Relaxed structures: I4/mmm Ca2ZnN2(001) on P63/mmc MoTe2(0001)

5 cells of Ca2ZnN2(001) on 6 of MoTe2(0001), with [010] along [11-20]; the film is strained by +3.4% and −0.5% in the plane and −0.5% along its normal. The learned potential PET-MAD placed the film on the substrate, for up to three pairs of terminations. DFT then relaxed up to 6 Å on each side of the interface, with the rest of the substrate held and the rest of the film rigid, and the same atoms of each slab alone.

The strained slab of I4/mmm Ca2ZnN2(001) alone (40 Ca, 40 N and 20 Zn atoms), relaxed in r2SCAN+rVV10:
100
Lattice="3.5458 0 0 0 18.4246 0 0 0 35.84" pbc="T T F"
Ca 0.472 3.139 6.572
Ca 0.472 6.824 6.572
Ca 0.472 10.509 6.572
Ca 0.472 14.194 6.572
Ca 0.472 17.879 6.572
N 2.244 1.298 6.766
N 2.244 4.983 6.766
N 2.244 8.668 6.766
N 2.244 12.353 6.766
N 2.244 16.038 6.766
Zn 2.245 1.297 8.591
Zn 2.245 4.982 8.591
Zn 2.245 8.667 8.591
Zn 2.245 12.352 8.591
Zn 2.245 16.037 8.591
N 2.246 1.296 10.411
N 2.246 4.981 10.411
N 2.246 8.666 10.411
N 2.246 12.351 10.411
N 2.246 16.036 10.411
Ca 0.473 3.139 10.618
Ca 0.473 6.824 10.618
Ca 0.473 10.509 10.618
Ca 0.473 14.194 10.618
Ca 0.473 17.878 10.618
Ca 2.246 1.296 12.775
Ca 2.246 4.981 12.775
Ca 2.246 8.666 12.775
Ca 2.246 12.351 12.775
Ca 2.246 16.036 12.775
N 0.473 3.139 12.979
N 0.473 6.824 12.979
N 0.473 10.509 12.979
N 0.473 14.194 12.979
N 0.473 17.879 12.979
Zn 0.473 3.139 14.804
Zn 0.473 6.824 14.804
Zn 0.473 10.508 14.804
Zn 0.473 14.193 14.804
Zn 0.473 17.878 14.804
N 0.473 3.139 16.63
N 0.473 6.824 16.63
N 0.473 10.509 16.63
N 0.473 14.194 16.63
N 0.473 17.879 16.63
Ca 2.246 1.296 16.834
Ca 2.246 4.981 16.834
Ca 2.246 8.666 16.834
Ca 2.246 12.351 16.834
Ca 2.246 16.036 16.834
Ca 0.473 3.139 19.007
Ca 0.473 6.824 19.007
Ca 0.473 10.509 19.007
Ca 0.473 14.194 19.007
Ca 0.473 17.879 19.007
N 2.246 1.297 19.21
N 2.246 4.981 19.21
N 2.246 8.666 19.21
N 2.246 12.351 19.21
N 2.246 16.036 19.21
Zn 2.246 1.296 21.036
Zn 2.246 4.981 21.036
Zn 2.246 8.666 21.036
Zn 2.246 12.351 21.036
Zn 2.246 16.036 21.036
N 2.246 1.297 22.861
N 2.246 4.981 22.861
N 2.246 8.666 22.861
N 2.246 12.351 22.861
N 2.246 16.036 22.861
Ca 0.473 3.139 23.066
Ca 0.473 6.824 23.066
Ca 0.473 10.509 23.066
Ca 0.473 14.194 23.066
Ca 0.473 17.879 23.066
Ca 2.246 1.296 25.217
Ca 2.246 4.981 25.217
Ca 2.246 8.666 25.217
Ca 2.246 12.35 25.217
Ca 2.246 16.035 25.217
N 0.476 3.137 25.413
N 0.476 6.822 25.413
N 0.476 10.507 25.413
N 0.476 14.192 25.413
N 0.476 17.877 25.413
Zn 0.475 3.14 27.233
Zn 0.475 6.825 27.233
Zn 0.475 10.51 27.233
Zn 0.475 14.195 27.233
Zn 0.475 17.88 27.233
N 0.471 3.141 29.059
N 0.471 6.826 29.059
N 0.471 10.511 29.059
N 0.471 14.196 29.059
N 0.471 17.881 29.059
Ca 2.248 1.297 29.285
Ca 2.248 4.982 29.285
Ca 2.248 8.667 29.285
Ca 2.248 12.352 29.285
Ca 2.248 16.037 29.285
